Relaxed surfaces of Sc3Y2Ru4 (I4/mmm)

Miller indices refer to the conventional cell with roughly a = 3.3 Å, c = 30.3 Å. A slab's termination, or an adsorbate's site, needn't be the most stable one. Unless it was free, the lattice is the bulk crystal's, which may come from another functional.

A (001) slab (4 Ru, 3 Sc and 2 Y atoms), relaxed in r2SCAN:
9
Lattice="3.2726 0 0 0 3.2726 0 0 0 28.0418" pbc="T T F"
Y 0 0 7.668
Ru 1.636 1.636 9.24
Sc 0 0 10.902
Ru 1.636 1.636 12.441
Sc 0 0 14.021
Ru 1.636 1.636 15.601
Sc 0 0 17.14
Ru 1.636 1.636 18.802
Y 0 0 20.374

A (001) slab with Ru2ScY2 beyond the crystal's formula (6 Ru, 4 Sc and 4 Y atoms), relaxed in r2SCAN:
14
Lattice="3.2726 0 0 0 3.2726 0 0 0 37.5238" pbc="T T F"
Y 0 0 7.547
Ru 1.636 1.636 9.123
Sc 0 0 10.778
Ru 1.636 1.636 12.329
Sc 0 0 13.895
Ru 1.636 1.636 15.51
Y 0 0 17.14
Y 1.636 1.636 20.384
Ru 0 0 22.014
Sc 1.636 1.636 23.628
Ru 0 0 25.195
Sc 1.636 1.636 26.745
Ru 0 0 28.4
Y 1.636 1.636 29.976

A (001) slab with Ru4Sc5 beyond the crystal's formula (8 Ru, 8 Sc and 2 Y atoms), relaxed in r2SCAN:
18
Lattice="4.6282 0 0 0 4.6282 0 0 0 28.0418" pbc="T T F"
Y 2.314 2.314 7.583
Sc 0 0 7.931
Ru 2.314 0 9.214
Ru 0 2.314 9.214
Sc 0 0 10.939
Sc 2.314 2.314 10.863
Ru 2.314 0 12.435
Ru 0 2.314 12.435
Sc 0 0 14.021
Sc 2.314 2.314 14.021
Ru 2.314 0 15.607
Ru 0 2.314 15.607
Sc 0 0 17.103
Sc 2.314 2.314 17.179
Ru 2.314 0 18.828
Ru 0 2.314 18.828
Sc 0 0 20.111
Y 2.314 2.314 20.459

A (001) slab with Y2 beyond the crystal's formula (8 Ru, 6 Sc and 6 Y atoms), relaxed in r2SCAN:
20
Lattice="4.6282 0 0 0 4.6282 0 0 0 31.2711" pbc="T T F"
Y 0 0 7.463
Sc 2.314 2.314 7.81
Ru 2.314 0 9.101
Ru 0 2.314 9.101
Sc 0 0 10.736
Sc 2.314 2.314 10.817
Ru 2.314 0 12.361
Ru 0 2.314 12.361
Y 0 0 14.004
Y 2.314 2.314 14.035
Y 0 2.314 17.236
Y 2.314 0 17.267
Ru 0 0 18.91
Ru 2.314 2.314 18.91
Sc 2.314 0 20.535
Sc 0 2.314 20.455
Ru 0 0 22.17
Ru 2.314 2.314 22.17
Sc 0 2.314 23.462
Y 2.314 0 23.808
